Relaxed structures: P21/m In6S7(001) on Pnma MoO3(100)

2 cells of In6S7(001) on 5 of MoO3(100), with [010] along [001]; the film is strained by +1.0% and +0.4% in the plane and −0.6% along its normal. The learned potential PET-MAD placed the film on the substrate, for up to three pairs of terminations. DFT then relaxed up to 6 Å on each side of the interface, with the rest of the substrate held and the rest of the film rigid, and the same atoms of each slab alone.

The strained slab of P21/m In6S7(001) alone (48 In and 56 S atoms), relaxed in r2SCAN+rVV10:
104
Lattice="0 3.9015 0 -18.4343 0 0 0 0 48" pbc="T T F"
S -14.609 1.826 7.39
S -5.392 1.827 7.389
In -13.188 3.777 8.413
In -3.971 3.778 8.412
S -11.468 1.826 8.654
S -2.25 1.826 8.654
In -15.971 1.826 9.522
In -6.754 1.826 9.521
In -9.476 1.825 10.207
In -0.259 1.825 10.208
S -14.65 3.776 10.543
S -5.433 3.776 10.541
S -10.215 3.775 11.695
S -0.998 3.775 11.695
In -12.733 1.846 12.026
In -3.517 1.847 12.025
S -16.562 1.807 13.053
S -7.345 1.807 13.053
In -18.012 3.755 13.876
In -8.795 3.755 13.876
S -13.601 3.787 14.117
S -4.383 3.787 14.117
S -10.414 1.843 15.079
S -1.197 1.843 15.079
In -15.068 1.854 15.112
In -5.851 1.854 15.112
In -12.074 3.729 16.148
In -2.857 3.729 16.148
S -16.735 3.744 16.18
S -7.518 3.744 16.18
S -13.542 1.798 17.146
S -4.325 1.798 17.146
In -18.349 1.821 17.38
In -9.132 1.821 17.38
S -10.581 3.773 18.209
S -1.364 3.773 18.209
S -16.781 1.811 19.441
S -7.564 1.811 19.441
In -14.121 3.754 19.39
In -4.903 3.754 19.39
In -17.628 3.765 20.855
In -8.41 3.765 20.855
S -12.403 1.821 21.042
S -3.186 1.821 21.042
In -10.966 3.783 21.939
In -1.749 3.783 21.939
S -15.564 3.763 22.479
S -6.347 3.763 22.479
In -13.866 1.811 23.216
In -4.648 1.811 23.216
S -18.411 1.808 23.907
S -9.194 1.808 23.907
S -12.317 3.773 24.092
S -3.1 3.773 24.092
In -16.864 3.769 24.782
In -7.646 3.769 24.782
S -15.163 1.814 25.522
S -5.946 1.814 25.522
In -10.55 1.799 26.052
In -1.333 1.799 26.052
S -18.33 3.761 26.954
S -9.113 3.761 26.954
In -13.103 1.814 27.143
In -3.885 1.814 27.143
In -16.62 1.828 28.606
In -7.403 1.828 28.606
S -13.951 3.769 28.557
S -4.734 3.769 28.557
S -10.931 1.807 29.792
S -1.714 1.807 29.792
In -12.381 3.755 30.616
In -3.164 3.755 30.616
S -17.186 3.787 30.857
S -7.969 3.787 30.857
S -14 1.843 31.819
S -4.783 1.843 31.819
In -9.437 1.854 31.852
In -0.219 1.854 31.852
In -15.66 3.729 32.888
S -11.104 3.744 32.92
In -6.443 3.729 32.888
S -1.886 3.744 32.92
S -17.128 1.798 33.886
S -7.911 1.798 33.886
In -12.717 1.821 34.12
In -3.5 1.821 34.12
S -14.167 3.773 34.949
S -4.95 3.773 34.949
In -18.005 3.732 35.938
In -8.788 3.732 35.938
S -11.312 1.809 36.329
S -2.095 1.809 36.329
S -16.103 1.81 37.464
S -6.886 1.81 37.464
In -12.064 3.76 37.797
In -2.847 3.76 37.797
In -14.776 3.76 38.474
In -5.559 3.76 38.474
S -10.088 3.761 39.371
S -0.871 3.761 39.371
In -17.576 1.811 39.576
In -8.359 1.811 39.576
S -16.142 3.763 40.602
S -6.925 3.763 40.602
